Relaxed surfaces of Dy2Pt6Ga (C2/m)

Miller indices refer to the conventional cell with roughly a = 9.7 Å, b = 5.6 Å, c = 6.3 Å, beta = 103.8°. A slab's termination, or an adsorbate's site, needn't be the most stable one. Unless it was free, the lattice is the bulk crystal's, which may come from another functional.

A (001) slab with O added as an adsorbate (4 Dy, 2 Ga, 1 O and 12 Pt atoms), relaxed in RPBE with the first 12 atoms held:
19
Lattice="5.6263 0 0 2.7805 4.8913 0 0 0 25.2984" pbc="T T F"
Pt 0.145 0.084 6.492
Pt 2.878 0.089 6.472
Pt 1.5 2.458 6.472
Dy 4.31 2.508 7.513
Ga 7.089 4.125 8.342
Dy 1.502 0.874 9.141
Pt 4.32 0.935 10.218
Pt 2.948 3.294 10.218
Pt 5.686 3.308 10.238
Pt 5.773 1.664 12.58
Pt 4.299 4.196 12.58
Pt 7.187 4.182 12.56
Dy 2.956 1.72 13.666
Ga 5.795 3.372 14.464
Dy 0.182 0.106 15.403
Pt 4.413 2.567 16.339
Pt 2.97 0.251 16.353
Pt 1.686 2.458 16.353
O 7.477 4.35 17.184

A (001) slab with O added as an adsorbate (4 Dy, 2 Ga, 1 O and 12 Pt atoms), relaxed in RPBE with the first 12 atoms held:
19
Lattice="5.6263 0 0 2.7805 4.8913 0 0 0 25.2984" pbc="T T F"
Pt 0.145 0.084 6.492
Pt 2.878 0.089 6.472
Pt 1.5 2.458 6.472
Dy 4.31 2.508 7.513
Ga 7.089 4.125 8.342
Dy 1.502 0.874 9.141
Pt 4.32 0.935 10.218
Pt 2.948 3.294 10.218
Pt 5.686 3.308 10.238
Pt 5.773 1.664 12.58
Pt 4.299 4.196 12.58
Pt 7.187 4.182 12.56
Dy 2.954 1.729 13.662
Ga 5.796 3.352 14.448
Dy 0.179 0.068 15.436
Pt 1.71 2.43 16.309
Pt 4.474 2.58 16.421
Pt 5.758 4.841 16.444
O 4.697 0.715 17.243

A (001) slab with CO added as an adsorbate (1 C, 4 Dy, 2 Ga, 1 O and 12 Pt atoms), relaxed in RPBE with the first 12 atoms held:
20
Lattice="5.6263 0 0 2.7805 4.8913 0 0 0 25.2984" pbc="T T F"
Pt 0.145 0.084 6.492
Pt 2.878 0.089 6.472
Pt 1.5 2.458 6.472
Dy 4.31 2.508 7.513
Ga 7.089 4.125 8.342
Dy 1.502 0.874 9.141
Pt 4.32 0.935 10.218
Pt 2.948 3.294 10.218
Pt 5.686 3.308 10.238
Pt 5.773 1.664 12.58
Pt 4.299 4.196 12.58
Pt 7.187 4.182 12.56
Dy 2.961 1.704 13.636
Ga 5.78 3.435 14.498
Dy 0.143 0.021 15.283
Pt 1.585 2.372 16.287
Pt 4.3 2.361 16.261
Pt 5.719 4.851 16.632
C 5.634 4.845 18.561
O 5.591 4.794 19.715

A (001) slab with CO added as an adsorbate (1 C, 4 Dy, 2 Ga, 1 O and 12 Pt atoms), relaxed in RPBE with the first 12 atoms held:
20
Lattice="5.6263 0 0 2.7805 4.8913 0 0 0 25.2984" pbc="T T F"
Pt 0.145 0.084 6.492
Pt 2.878 0.089 6.472
Pt 1.5 2.458 6.472
Dy 4.31 2.508 7.513
Ga 7.089 4.125 8.342
Dy 1.502 0.874 9.141
Pt 4.32 0.935 10.218
Pt 2.948 3.294 10.218
Pt 5.686 3.308 10.238
Pt 5.773 1.664 12.58
Pt 4.299 4.196 12.58
Pt 7.187 4.182 12.56
Dy 2.961 1.722 13.497
Ga 5.784 3.365 14.461
Dy 0.152 0.089 15.268
Pt 2.96 0.157 16.419
Pt 1.6 2.496 16.421
Pt 4.291 2.497 16.384
C 5.749 3.342 17.688
O 5.741 3.342 18.884

A (001) slab with CO added as an adsorbate (1 C, 4 Dy, 2 Ga, 1 O and 12 Pt atoms), relaxed in RPBE with the first 12 atoms held:
20
Lattice="5.6263 0 0 2.7805 4.8913 0 0 0 25.2984" pbc="T T F"
Pt 0.145 0.084 6.492
Pt 2.878 0.089 6.472
Pt 1.5 2.458 6.472
Dy 4.31 2.508 7.513
Ga 7.089 4.125 8.342
Dy 1.502 0.874 9.141
Pt 4.32 0.935 10.218
Pt 2.948 3.294 10.218
Pt 5.686 3.308 10.238
Pt 5.773 1.664 12.58
Pt 4.299 4.196 12.58
Pt 7.187 4.182 12.56
Dy 2.961 1.709 13.532
Ga 5.786 3.378 14.467
Dy 0.149 0.119 15.256
Pt 2.959 0.178 16.307
Pt 4.286 2.53 16.418
Pt 1.597 2.514 16.463
C 5.736 2.33 17.875
O 5.726 2.309 19.052

A (001) slab (4 Dy, 2 Ga and 12 Pt atoms), relaxed in RPBE with the first 12 atoms held:
18
Lattice="5.6263 0 0 2.7805 4.8913 0 0 0 25.2984" pbc="T T F"
Pt 0.145 0.084 6.492
Pt 2.878 0.089 6.472
Pt 1.5 2.458 6.472
Dy 4.31 2.508 7.513
Ga 7.089 4.125 8.342
Dy 1.502 0.874 9.141
Pt 4.32 0.935 10.218
Pt 2.948 3.294 10.218
Pt 5.686 3.308 10.238
Pt 5.773 1.664 12.58
Pt 4.299 4.196 12.58
Pt 7.187 4.182 12.56
Dy 2.961 1.722 13.652
Ga 5.785 3.365 14.456
Dy 0.156 0.089 15.288
Pt 2.968 0.139 16.325
Pt 1.589 2.509 16.325
Pt 4.324 2.513 16.307

A (001) slab with H added as an adsorbate (4 Dy, 2 Ga, 1 H and 12 Pt atoms), relaxed in RPBE with the first 12 atoms held:
19
Lattice="5.6263 0 0 2.7805 4.8913 0 0 0 25.2984" pbc="T T F"
Pt 0.145 0.084 6.492
Pt 2.878 0.089 6.472
Pt 1.5 2.458 6.472
Dy 4.31 2.508 7.513
Ga 7.089 4.125 8.342
Dy 1.502 0.874 9.141
Pt 4.32 0.935 10.218
Pt 2.948 3.294 10.218
Pt 5.686 3.308 10.238
Pt 5.773 1.664 12.58
Pt 4.299 4.196 12.58
Pt 7.187 4.182 12.56
Dy 2.968 1.727 13.619
Ga 5.777 3.361 14.457
Dy 0.143 0.083 15.287
Pt 2.954 0.182 16.35
Pt 1.618 2.479 16.35
Pt 4.333 2.521 16.297
H 6.945 4.041 17.143

A (001) slab with H added as an adsorbate (4 Dy, 2 Ga, 1 H and 12 Pt atoms), relaxed in RPBE with the first 12 atoms held:
19
Lattice="5.6263 0 0 2.7805 4.8913 0 0 0 25.2984" pbc="T T F"
Pt 0.145 0.084 6.492
Pt 2.878 0.089 6.472
Pt 1.5 2.458 6.472
Dy 4.31 2.508 7.513
Ga 7.089 4.125 8.342
Dy 1.502 0.874 9.141
Pt 4.32 0.935 10.218
Pt 2.948 3.294 10.218
Pt 5.686 3.308 10.238
Pt 5.773 1.664 12.58
Pt 4.299 4.196 12.58
Pt 7.187 4.182 12.56
Dy 2.963 1.724 13.565
Ga 5.782 3.364 14.448
Dy 0.158 0.092 15.286
Pt 4.3 2.502 16.333
Pt 2.967 0.162 16.355
Pt 1.608 2.499 16.355
H 5.764 3.354 17.118

A (001) slab with CH3 added as an adsorbate (1 C, 4 Dy, 2 Ga, 3 H and 12 Pt atoms), relaxed in RPBE with the first 12 atoms held:
22
Lattice="5.6263 0 0 2.7805 4.8913 0 0 0 25.2984" pbc="T T F"
Pt 0.145 0.084 6.492
Pt 2.878 0.089 6.472
Pt 1.5 2.458 6.472
Dy 4.31 2.508 7.513
Ga 7.089 4.125 8.342
Dy 1.502 0.874 9.141
Pt 4.32 0.935 10.218
Pt 2.948 3.294 10.218
Pt 5.686 3.308 10.238
Pt 5.773 1.664 12.58
Pt 4.299 4.196 12.58
Pt 7.187 4.182 12.56
Dy 2.961 1.721 13.608
Ga 5.805 3.34 14.477
Dy 0.105 0.138 15.295
Pt 2.854 0.244 16.267
Pt 4.238 2.588 16.277
Pt 1.526 2.658 16.542
C 7.285 3.277 18.581
H 7.235 4.364 18.718
H 2.589 2.89 19.014
H 6.414 2.807 19.057
